Relaxed structures from a DFT study of gaseous InClI; name: chloroiodoindium

They can include metastable forms and fragments. An ion may have rearranged or come apart. Learned potentials proposed many of the starting structures.

The neutral form of InClI (1 Cl, 1 I and 1 In atoms, doublet), relaxed in ωB97X-D3(BJ):
3
pbc="F F F"
In 0.28 0.73 0.333
Cl -1.909 0.157 0.937
I 1.629 -0.887 -1.27

The cation of InClI (1 Cl, 1 I and 1 In atoms, charge +1, singlet), relaxed in ωB97X-D3(BJ):
3
pbc="F F F"
In -0.078 0.026 0.049
Cl -1.835 0.657 1.226
I 1.913 -0.682 -1.276

The anion of InClI (1 Cl, 1 I and 1 In atoms, charge -1, singlet), relaxed in ωB97X-D3(BJ):
3
pbc="F F F"
In 0.295 1.093 0.337
Cl -1.858 -0.115 0.858
I 1.563 -0.979 -1.196
